Relaxed structures from a DFT study of B on N's site next to interstitial H in BN (P63/mmc); at the measured lattice

They can include metastable forms, forms that only their symmetry keeps from distorting, and reference structures, such as a clean host or a free molecule. Many lattices were held, and may come from another functional. Learned potentials proposed many of the starting structures, and made any amorphous part.

A supercell with the defect (85 B, 1 H and 83 N atoms, charge +1), relaxed in r2SCAN:
169
Lattice="-8.764 6.5056 -6.661 -8.764 6.5056 6.661 8.764 6.5056 -6.661" pbc="T T T"
N -1.255 13.783 -11.529
B -1.471 12.429 -11.257
B 0.124 11.516 -11.126
H -0.707 12.003 -10.298
B -6.262 9.395 -8.323
B -3.76 9.393 -8.303
B -1.257 9.391 -8.284
B 1.256 9.391 -8.306
B 3.759 9.394 -8.331
N -5.009 10.118 -8.314
N -2.505 10.119 -8.273
N 0 10.119 -8.28
N 2.503 10.118 -8.317
B -5.012 11.563 -8.302
N -6.261 12.286 -8.325
N -3.758 12.287 -8.268
B -6.262 13.732 -8.32
B -3.76 13.734 -8.275
N -5.009 14.455 -8.308
N -2.506 14.457 -8.266
B -5.009 15.901 -8.314
N -6.261 16.624 -8.312
B -2.513 11.562 -8.228
B 0.001 11.563 -8.214
N -1.255 12.289 -8.194
B -1.255 13.741 -8.225
N -6.193 5.094 -4.991
N -3.714 5.08 -5.022
N -1.228 5.077 -5.005
N 1.262 5.073 -5.016
N 3.75 5.068 -5.046
B -4.943 5.815 -5.024
B -2.468 5.805 -5.013
B 0.017 5.801 -5.007
B 2.501 5.798 -5.035
B 4.971 5.801 -5.02
N -2.474 7.25 -5.008
N 0.018 7.246 -5.003
N 2.511 7.242 -5.03
N 5.009 7.243 -5.04
N -7.452 7.302 -4.983
N -4.966 7.26 -5.031
B -6.199 8.01 -5.03
B -3.715 7.981 -5.015
B -1.227 7.973 -4.996
B 1.263 7.969 -5.008
B 3.752 7.969 -5.039
B 6.241 7.994 -5.024
N -8.745 9.414 -4.996
N -6.221 9.438 -5.025
N -3.724 9.422 -5.002
N -1.23 9.418 -4.983
N 1.265 9.413 -4.995
N 3.761 9.409 -5.03
B -10.005 10.133 -5.024
B -7.483 10.139 -5.018
B -2.477 10.145 -4.983
B 0.017 10.139 -4.98
B 2.511 10.135 -5.005
B -4.969 10.151 -5.01
N -10.006 11.567 -5.033
N -7.491 11.575 -5.025
N -4.978 11.587 -5.001
N -2.482 11.588 -4.973
N 0.015 11.584 -4.977
B -8.749 12.282 -5.034
B -6.234 12.293 -5.018
B -3.731 12.312 -4.985
B -1.234 12.31 -4.969
N -8.753 13.722 -5.042
N -6.234 13.732 -5.024
N -3.737 13.756 -4.988
N -1.236 13.754 -4.971
B -10.024 14.41 -5.039
B -7.488 14.426 -5.03
B -4.989 14.469 -5.009
B -2.485 14.478 -4.982
N -10.037 15.848 -4.99
N -7.49 15.869 -4.996
N -4.994 15.922 -5.013
B -6.238 16.639 -4.992
N 6.226 5.063 -4.862
B -7.374 5.892 -4.871
B -8.727 7.989 -4.93
B -8.777 16.489 -4.884
B -2.503 2.889 -1.67
B -0.001 2.889 -1.663
N -3.756 3.612 -1.676
N -1.252 3.612 -1.67
N 1.251 3.612 -1.667
B -3.755 5.058 -1.674
B -1.252 5.058 -1.677
B 1.251 5.058 -1.671
N -5.009 5.781 -1.665
N -2.505 5.781 -1.677
N -0.001 5.781 -1.675
B -5.008 7.227 -1.662
B -2.504 7.226 -1.671
B -0.001 7.226 -1.669
N -3.758 7.949 -1.667
N -1.253 7.949 -1.664
N 1.251 7.949 -1.662
N -6.262 7.95 -1.653
B -6.261 9.397 -1.662
B -3.757 9.395 -1.662
B -1.253 9.394 -1.653
B 1.251 9.394 -1.654
N -12.521 10.119 -1.658
N -10.017 10.119 -1.656
N -7.513 10.119 -1.667
N -5.009 10.118 -1.666
B -15.025 11.564 -1.655
B -12.521 11.565 -1.668
B -10.017 11.566 -1.671
B -7.513 11.565 -1.677
B -5.009 11.564 -1.669
N -13.773 12.287 -1.665
N -11.269 12.288 -1.674
N -8.765 12.288 -1.68
N -6.261 12.287 -1.678
N -3.756 12.286 -1.655
B -13.774 13.732 -1.665
B -11.27 13.731 -1.666
B -8.765 13.732 -1.669
B -6.259 13.731 -1.675
B -3.756 13.731 -1.665
N -15.025 14.455 -1.659
N -12.521 14.456 -1.664
N -10.017 14.456 -1.66
N -7.512 14.456 -1.67
N -5.008 14.455 -1.674
N -2.504 14.455 -1.656
B -6.255 5.056 -1.643
N -7.513 5.781 -1.616
B -7.511 7.233 -1.619
N -8.765 7.95 -1.61
B -11.27 9.398 -1.64
B -8.765 9.4 -1.643
N -2.505 10.118 -1.647
N -0.001 10.118 -1.645
B -2.504 11.563 -1.648
B 0 11.563 -1.642
N -1.252 12.286 -1.631
B -1.252 13.731 -1.647
N -2.5 2.913 1.608
B -3.759 3.628 1.621
N -3.755 5.064 1.635
B -2.503 5.772 1.627
N -2.51 7.209 1.627
B -3.754 7.946 1.648
N -6.252 5.073 1.665
B -7.5 5.799 1.681
B -5.004 5.792 1.652
N -7.501 7.243 1.68
N -5.004 7.236 1.655
B -8.75 7.969 1.683
B -6.253 7.962 1.667
N -11.251 9.417 1.667
N -8.75 9.413 1.67
N -6.253 9.408 1.658
N -3.754 9.399 1.672
B -12.496 10.141 1.651
B -9.998 10.139 1.665
B -7.503 10.135 1.657
B -5.009 10.126 1.651
B -2.51 10.097 1.732
N -7.513 5.781 5.017
B -7.513 7.226 5.011
N -8.765 7.949 5.016

A supercell with the defect (49 B, 1 H and 47 N atoms, charge +1), relaxed in r2SCAN:
97
Lattice="7.512 0 6.661 -7.512 0 6.661 0 -8.6741 -6.661" pbc="T T T"
N -1.218 -7.936 -5.006
B 0.038 -7.217 -5.006
B -3.782 -7.954 -1.654
B -1.279 -7.952 -1.656
B 1.222 -7.952 -1.656
N -2.531 -7.229 -1.654
N -0.028 -7.229 -1.655
B -2.531 -5.785 -1.659
B -0.029 -5.784 -1.655
N -1.28 -5.061 -1.652
N -0.028 -2.892 -1.652
B 3.724 -7.954 -1.637
N 2.476 -7.229 -1.642
B 2.473 -5.784 -1.632
N 1.224 -5.061 -1.647
B 1.223 -3.615 -1.65
N 3.783 -7.936 1.636
B 5.044 -7.216 1.647
N -4.976 -5.777 1.614
B -3.75 -5.045 1.637
B 3.821 -5.045 1.643
N -3.72 -3.606 1.613
N 3.8 -3.603 1.625
N 1.318 -3.544 1.641
B -2.496 -2.841 1.639
B 2.573 -2.842 1.616
N -2.475 -1.415 1.613
N 2.553 -1.411 1.632
N -1.235 -8.006 1.727
N 1.3 -8.002 1.718
N -6.221 -7.935 1.653
N -3.713 -7.937 1.678
B -4.97 -7.22 1.651
B 2.536 -7.225 1.687
N 2.566 -5.76 1.67
N 5.055 -5.775 1.651
B 0.052 -2.843 1.717
N 0.037 -1.418 1.669
B -1.218 -0.698 1.652
B 1.297 -0.699 1.65
B -2.465 -7.243 1.756
N -2.491 -5.772 1.795
B 1.383 -4.952 1.758
N -1.232 -3.55 1.791
B 0.028 -7.377 1.884
B -1.428 -4.901 2.064
B 0.143 -5.834 2.261
H -0.729 -5.376 3.055
B 1.228 -7.957 5.037
N 2.477 -7.23 5.016
B 2.481 -5.788 5.012
N 1.222 -5.063 5.019
N 3.728 -5.062 4.999
B -3.787 -3.614 5.043
B 1.224 -3.61 5.019
B 3.728 -3.615 4.992
B 6.231 -3.616 5.001
N -5.036 -2.892 5.014
N -2.532 -2.892 5.047
N -0.028 -2.893 5.035
N 2.475 -2.893 4.99
N 4.979 -2.893 4.995
B -5.035 -1.448 5.009
B -2.532 -1.445 5.019
B -0.029 -1.443 5.013
B 2.475 -1.446 4.993
B 4.978 -1.447 5.003
N -3.783 -0.724 5.005
N -1.28 -0.724 5.01
N 1.224 -0.724 4.996
N 3.728 -0.724 4.999
N 6.232 -0.724 5.021
B -1.285 -7.957 5.057
N -2.532 -7.229 5.059
N -0.028 -7.232 5.073
B -2.541 -5.786 5.098
B -0.029 -5.788 5.112
N -3.785 -5.061 5.058
N -1.283 -5.06 5.13
B -1.283 -3.608 5.086
N 0.039 -5.778 8.306
B -1.208 -5.056 8.31
B 1.285 -5.056 8.287
N -1.212 -3.617 8.301
N 1.291 -3.617 8.279
B -2.46 -2.896 8.292
B 0.039 -2.904 8.29
B 2.537 -2.893 8.263
N -2.473 -1.458 8.291
N 0.038 -1.465 8.292
N 2.549 -1.458 8.256
B -1.224 -0.766 8.307
B 1.298 -0.762 8.297
B -3.707 -0.709 8.307
B 3.782 -0.707 8.27
B -0.029 -1.448 11.675
N 1.224 -0.724 11.678

A supercell with the defect (49 B, 1 H and 47 N atoms, charge +1), relaxed in HSE06:
97
Lattice="7.512 0 6.661 -7.512 0 6.661 0 -8.6741 -6.661" pbc="T T T"
N -1.226 -7.942 -5.005
B 0.029 -7.223 -5.005
B -3.774 -7.949 -1.655
B -1.272 -7.947 -1.652
B 1.23 -7.947 -1.651
N -2.523 -7.225 -1.651
B -2.523 -5.78 -1.655
B -0.021 -5.779 -1.651
B 3.732 -7.95 -1.638
N -0.02 -7.224 -1.649
N 2.483 -7.225 -1.64
B 2.48 -5.78 -1.631
N -1.272 -5.056 -1.646
N 1.231 -5.056 -1.643
B 1.231 -3.611 -1.646
N -0.02 -2.888 -1.649
N 3.776 -7.94 1.64
B 5.037 -7.221 1.648
N -4.988 -5.782 1.621
N 5.051 -5.78 1.649
B -3.765 -5.05 1.646
B 3.819 -5.049 1.645
N -3.73 -3.61 1.625
N 3.795 -3.607 1.631
B -2.506 -2.846 1.649
B 2.569 -2.845 1.629
N -2.483 -1.42 1.623
N 2.546 -1.415 1.64
N -1.248 -8.013 1.706
N 1.291 -8.004 1.699
N -6.23 -7.941 1.655
N -3.724 -7.942 1.68
B -4.981 -7.225 1.655
B 2.53 -7.227 1.681
N 2.567 -5.763 1.673
N 1.315 -3.546 1.663
B 0.047 -2.851 1.733
N 0.029 -1.425 1.679
B -1.226 -0.704 1.658
B 1.289 -0.705 1.657
B 0.014 -7.386 1.831
B -2.478 -7.249 1.751
N -2.509 -5.778 1.803
B 1.392 -4.953 1.762
N -1.242 -3.557 1.802
B -1.455 -4.904 2.078
B 0.134 -5.839 2.207
H -0.714 -5.37 3.029
B -1.277 -7.952 5.041
B 1.236 -7.952 5.023
N -2.524 -7.225 5.047
N -0.02 -7.226 5.043
N 2.485 -7.225 5.01
B 2.489 -5.783 5.012
N 1.231 -5.058 5.018
N 3.736 -5.057 5.005
B -3.779 -3.61 5.041
B 1.232 -3.606 5.022
B 3.736 -3.611 5
B 6.239 -3.611 5.007
N -5.028 -2.888 5.017
N -2.525 -2.887 5.044
N -0.02 -2.888 5.034
N 2.483 -2.888 5
N 4.987 -2.888 5.004
B -5.028 -1.443 5.01
B -2.524 -1.44 5.021
B -0.021 -1.439 5.016
B 2.483 -1.441 5.001
B 4.986 -1.443 5.006
N -3.775 -0.719 5.006
N -1.272 -0.719 5.013
N 1.232 -0.719 5.004
N 3.736 -0.719 5.004
N 6.24 -0.719 5.016
B -2.533 -5.782 5.082
B -0.019 -5.782 5.092
N -3.777 -5.056 5.052
N -1.275 -5.055 5.101
B -1.275 -3.603 5.075
N 0.031 -5.783 8.306
B -1.214 -5.061 8.308
B 1.275 -5.061 8.291
N -1.219 -3.622 8.302
N 1.283 -3.622 8.285
B -2.467 -2.901 8.296
B 0.031 -2.908 8.293
B 2.528 -2.897 8.274
N -2.482 -1.464 8.297
N 0.03 -1.469 8.292
N 2.54 -1.462 8.268
B -1.234 -0.774 8.304
B 1.29 -0.767 8.296
B -3.716 -0.714 8.31
B 3.774 -0.711 8.279
B -0.021 -1.443 11.672
N 1.232 -0.72 11.672

A supercell with the defect (49 B, 1 H and 47 N atoms, charge +1), relaxed in PBEsol:
97
Lattice="7.512 0 6.661 -7.512 0 6.661 0 -8.6741 -6.661" pbc="T T T"
B 0.167 -6.938 -5.05
B -3.911 -8.241 -1.715
B -1.409 -8.238 -1.665
N -2.664 -7.516 -1.709
B -2.668 -6.074 -1.741
N -1.418 -5.35 -1.676
B -1.414 -3.906 -1.685
B 1.092 -8.238 -1.635
B 3.593 -8.244 -1.597
N -0.159 -7.517 -1.64
N 2.345 -7.519 -1.589
B -0.164 -6.072 -1.632
B 2.341 -6.073 -1.561
N 1.09 -5.349 -1.589
B 1.092 -3.904 -1.612
N -0.16 -3.183 -1.642
N -6.089 -7.654 1.62
N 6.42 -7.656 1.628
B -4.832 -6.937 1.649
B 5.168 -6.937 1.632
N -4.832 -5.493 1.611
N 5.173 -5.493 1.615
B 3.93 -4.766 1.617
N -3.586 -3.326 1.62
N 1.43 -3.291 1.643
N 3.924 -3.321 1.588
B -2.349 -2.581 1.635
B 2.688 -2.577 1.58
N -2.345 -1.145 1.604
N 0.164 -1.141 1.631
N 2.678 -1.138 1.599
B -1.091 -0.422 1.627
B 1.424 -0.421 1.616
N -3.575 -7.652 1.714
N 3.908 -7.656 1.657
N 2.671 -5.483 1.719
B -3.587 -4.768 1.664
B 0.176 -2.571 1.698
B 2.661 -6.944 1.762
N -2.326 -5.484 1.848
N -1.086 -3.291 1.768
N -1.08 -7.687 1.916
N 1.421 -7.699 1.866
B -2.323 -6.948 1.858
B 1.483 -4.692 1.905
B -1.187 -4.66 2.106
B 0.183 -7.047 2.209
B 0.379 -5.517 2.872
H -0.73 -5.022 3.261
N 1.026 -5.364 4.482
B 2.352 -6.095 4.711
N 3.579 -5.355 4.81
B 1.077 -3.874 4.777
B 3.593 -3.905 4.84
N 2.333 -3.187 4.833
N 2.341 -7.513 4.885
N 4.841 -3.187 4.927
B 2.341 -1.732 4.938
B 1.093 -8.251 4.986
B -0.202 -6.107 4.978
N -5.164 -3.181 5.048
N -0.159 -3.185 4.97
B -5.163 -1.737 5.012
B -2.661 -1.731 5.029
B -0.159 -1.727 4.993
B 4.844 -1.739 4.982
N -6.415 -1.014 5.01
N -3.911 -1.01 4.997
N -1.408 -1.011 5.013
N 1.094 -1.012 4.976
N 3.595 -1.016 4.989
N 6.099 -1.019 5.037
B -1.419 -8.254 5.1
N -2.663 -7.523 5.124
N -0.157 -7.531 5.086
N -3.915 -5.35 5.141
B -3.917 -3.905 5.098
B -1.417 -3.9 5.106
N -2.659 -3.181 5.084
B -2.673 -6.079 5.174
N -1.411 -5.353 5.186
N 0.169 -5.494 8.244
B -1.085 -4.773 8.256
B 1.423 -4.773 8.256
N -1.087 -3.331 8.257
N 1.42 -3.331 8.254
B -2.334 -2.603 8.264
B 0.167 -2.612 8.278
B 2.67 -2.608 8.26
N -2.337 -1.159 8.304
N 0.165 -1.172 8.341
N 2.67 -1.167 8.267
B -3.579 -0.425 8.315
B 3.912 -0.43 8.281
B 1.42 -0.458 8.358
B -1.084 -0.449 8.389
B -0.16 -1.739 11.683

A supercell with the defect (49 B, 1 H and 47 N atoms, charge +1), relaxed in RPBE:
97
Lattice="7.512 0 6.661 -7.512 0 6.661 0 -8.6741 -6.661" pbc="T T T"
B 0.171 -6.947 -5.026
B -3.914 -8.233 -1.702
N -2.668 -7.507 -1.682
B -2.672 -6.066 -1.71
B -1.418 -3.897 -1.67
B -1.413 -8.229 -1.645
B 1.088 -8.229 -1.625
B 3.59 -8.235 -1.604
N -0.163 -7.508 -1.612
N 2.342 -7.51 -1.589
B -0.167 -6.063 -1.605
B 2.337 -6.064 -1.563
N -1.423 -5.342 -1.643
N 1.087 -5.34 -1.578
B 1.089 -3.896 -1.617
N -0.164 -3.174 -1.642
N -6.086 -7.663 1.633
B -4.829 -6.946 1.646
N -4.829 -5.502 1.599
N 5.176 -5.502 1.638
B -3.584 -4.777 1.641
B 3.933 -4.775 1.618
N -3.583 -3.335 1.6
N 1.432 -3.303 1.616
N 3.927 -3.329 1.586
B -2.346 -2.59 1.619
B 2.69 -2.588 1.569
N -2.341 -1.154 1.605
N 0.168 -1.15 1.634
N 2.681 -1.148 1.594
B -1.087 -0.431 1.64
B 1.428 -0.431 1.621
N -3.572 -7.662 1.705
N 3.913 -7.666 1.663
N 6.424 -7.665 1.658
B 5.172 -6.945 1.653
N 2.674 -5.492 1.701
N -1.082 -3.302 1.74
B 0.18 -2.581 1.68
N 1.424 -7.705 1.847
B -2.319 -6.957 1.839
B 2.664 -6.953 1.752
N -2.322 -5.494 1.819
N -1.075 -7.693 1.9
B 1.482 -4.703 1.889
B -1.189 -4.668 2.085
B 0.187 -7.051 2.196
B 0.383 -5.525 2.857
H -0.72 -5.019 3.228
N 1.024 -5.359 4.49
B 2.35 -6.087 4.732
N 3.575 -5.347 4.835
B 1.074 -3.866 4.784
N 2.33 -3.179 4.838
N 2.337 -7.505 4.905
B 3.589 -3.896 4.853
N 4.838 -3.178 4.934
B 2.338 -1.723 4.938
B 1.09 -8.243 4.998
B -0.205 -6.098 4.994
N -5.167 -3.173 5.023
N -0.162 -3.176 4.976
B -5.167 -1.729 4.997
B -2.664 -1.723 5.019
B -0.162 -1.718 4.998
B 4.841 -1.73 4.979
N -6.419 -1.006 5.005
N -3.915 -1.002 4.988
N -1.411 -1.002 5.016
N 1.09 -1.003 4.98
N 3.591 -1.007 4.981
N 6.096 -1.01 5.033
B -1.422 -8.245 5.104
N -2.666 -7.514 5.122
N -0.16 -7.521 5.107
N -3.918 -5.342 5.126
B -3.92 -3.896 5.077
B -1.42 -3.892 5.104
N -2.662 -3.173 5.066
B -2.676 -6.071 5.171
N -1.414 -5.344 5.198
N 1.423 -3.34 8.25
B 2.673 -2.616 8.248
N 0.173 -5.503 8.264
B -1.081 -4.782 8.277
B 1.426 -4.781 8.258
N -1.083 -3.339 8.271
B -2.331 -2.611 8.269
B 0.17 -2.62 8.279
N -2.333 -1.167 8.301
N 0.168 -1.179 8.331
N 2.674 -1.175 8.256
B 1.423 -0.465 8.344
B -3.576 -0.434 8.31
B 3.916 -0.439 8.281
B -1.08 -0.456 8.38
B -0.164 -1.731 11.679
